Relaxed surfaces of Pt3GeGa2Si3 (Imm2)

Miller indices refer to the conventional cell with roughly a = 4.1 Å, b = 12.4 Å, c = 5.8 Å. A slab's termination, or an adsorbate's site, needn't be the most stable one. Unless it was free, the lattice is the bulk crystal's, which may come from another functional.

A (101) slab (6 Ga, 3 Ge, 9 Pt and 9 Si atoms), relaxed in RPBE with the first 9 atoms held:
27
Lattice="7.3088 0 0 -3.6544 6.282 0 0 0 22.8464" pbc="T T F"
Ge 4.875 0 10.554
Ga 1.219 2.082 10.552
Ga -2.436 4.2 10.552
Pt 2.463 0 11.43
Pt 6.092 2.083 11.412
Pt 2.438 4.198 11.412
Si 0.035 0 12.294
Si 3.666 2.144 12.277
Si 0.011 4.138 12.277
Ge 7.279 0 7.019
Ga 3.65 2.076 7.097
Ga -0.004 4.206 7.097
Pt 4.901 0 8.021
Pt 1.196 2.064 7.993
Pt 4.85 4.218 7.993
Si 2.431 0 8.837
Si -1.214 2.121 8.803
Si 2.441 4.161 8.803
Ge 2.462 0 13.99
Ga -1.209 2.081 13.997
Ga 2.445 4.2 13.997
Pt 0.046 0 14.872
Pt 3.663 2.088 14.863
Pt 0.009 4.194 14.863
Si 4.928 0 15.565
Si 1.228 2.12 15.562
Si 4.883 4.162 15.562

A (101) slab with H added as an adsorbate (6 Ga, 3 Ge, 1 H, 9 Pt and 9 Si atoms), relaxed in RPBE with the first 18 atoms held:
28
Lattice="-3.6544 6.282 0 -3.6544 -6.282 0 0 0 22.8464" pbc="T T F"
Ga -3.658 -2.076 5.847
Ge -0.029 0 5.769
Ga -3.658 2.076 5.847
Pt -2.459 -4.218 6.743
Pt -2.459 4.218 6.743
Pt -2.408 0 6.771
Si -4.868 -4.161 7.553
Si -4.878 0 7.587
Si -4.868 4.161 7.553
Ga -6.09 -2.082 9.302
Ge -2.433 0 9.304
Ga -6.09 2.082 9.302
Pt -1.216 -2.083 10.162
Pt -4.845 0 10.18
Pt -1.216 2.083 10.162
Si -3.643 -2.144 11.027
Si -7.273 0 11.044
Si -3.643 2.144 11.027
Ga -1.235 -2.063 12.772
Ge -4.843 -0.001 12.762
Ga -1.235 2.062 12.772
Pt -3.675 -2.101 13.591
Pt -7.253 -0.001 13.602
Pt -3.675 2.1 13.591
Si -2.446 -4.158 14.287
Si -2.384 -0.001 14.306
Si -2.446 4.157 14.287
H -2.444 -0.001 15.81

A (101) slab with H added as an adsorbate (6 Ga, 3 Ge, 1 H, 9 Pt and 9 Si atoms), relaxed in RPBE with the first 18 atoms held:
28
Lattice="-3.6544 6.282 0 -3.6544 -6.282 0 0 0 22.8464" pbc="T T F"
Ga -3.658 -2.076 5.847
Ge -0.029 0 5.769
Ga -3.658 2.076 5.847
Pt -2.459 -4.218 6.743
Pt -2.459 4.218 6.743
Pt -2.408 0 6.771
Si -4.868 -4.161 7.553
Si -4.878 0 7.587
Si -4.868 4.161 7.553
Ga -6.09 -2.082 9.302
Ge -2.433 0 9.304
Ga -6.09 2.082 9.302
Pt -1.216 -2.083 10.162
Pt -4.845 0 10.18
Pt -1.216 2.083 10.162
Si -3.643 -2.144 11.027
Si -7.273 0 11.044
Si -3.643 2.144 11.027
Ge -4.85 0.055 12.742
Ga -1.271 2.101 12.745
Ga -4.854 4.168 12.717
Pt -3.644 -6.255 13.645
Pt -3.667 -2.051 13.631
Pt -3.682 2.136 13.763
Si -2.502 -4.125 14.283
Si -6.086 -2.045 14.281
Si -2.338 -0.098 14.355
H -3.095 1.143 15.184

A (101) slab with CO added as an adsorbate (1 C, 6 Ga, 3 Ge, 1 O, 9 Pt and 9 Si atoms), relaxed in RPBE with the first 18 atoms held:
29
Lattice="-3.6544 6.282 0 -3.6544 -6.282 0 0 0 22.8464" pbc="T T F"
Ga -3.658 -2.076 5.847
Ge -0.029 0 5.769
Ga -3.658 2.076 5.847
Pt -2.459 -4.218 6.743
Pt -2.459 4.218 6.743
Pt -2.408 0 6.771
Si -4.868 -4.161 7.553
Si -4.878 0 7.587
Si -4.868 4.161 7.553
Ga -6.09 -2.082 9.302
Ge -2.433 0 9.304
Ga -6.09 2.082 9.302
Pt -1.216 -2.083 10.162
Pt -4.845 0 10.18
Pt -1.216 2.083 10.162
Si -3.643 -2.144 11.027
Si -7.273 0 11.044
Si -3.643 2.144 11.027
Ge -4.827 0.042 12.746
Ga -4.838 -4.205 12.752
Ga -1.226 -2.066 12.753
Pt -3.644 -2.06 13.631
Pt -7.247 0.01 13.649
Pt -3.633 2.102 13.625
Si -2.423 -4.143 14.279
Si -6.076 -2.117 14.295
Si -2.362 0.014 14.288
C -6.045 -2.131 16.151
O -6.023 -2.119 17.31

A (101) slab with CO added as an adsorbate (1 C, 6 Ga, 3 Ge, 1 O, 9 Pt and 9 Si atoms), relaxed in RPBE with the first 18 atoms held:
29
Lattice="-3.6544 6.282 0 -3.6544 -6.282 0 0 0 22.8464" pbc="T T F"
Ga -3.658 -2.076 5.847
Ge -0.029 0 5.769
Ga -3.658 2.076 5.847
Pt -2.459 -4.218 6.743
Pt -2.459 4.218 6.743
Pt -2.408 0 6.771
Si -4.868 -4.161 7.553
Si -4.878 0 7.587
Si -4.868 4.161 7.553
Ga -6.09 -2.082 9.302
Ge -2.433 0 9.304
Ga -6.09 2.082 9.302
Pt -1.216 -2.083 10.162
Pt -4.845 0 10.18
Pt -1.216 2.083 10.162
Si -3.643 -2.144 11.027
Si -7.273 0 11.044
Si -3.643 2.144 11.027
Ga -4.801 -4.079 12.722
Ga -1.288 -2.046 12.763
Ge -4.798 -0.038 12.759
Pt -7.251 0.027 13.608
Pt -3.644 2.115 13.593
Pt -3.649 -2.073 13.896
Si -2.289 0.172 14.332
Si -6.053 2.082 14.29
Si -2.492 4.17 14.287
C -3.018 -1.005 15.673
O -3.165 -1.253 16.82
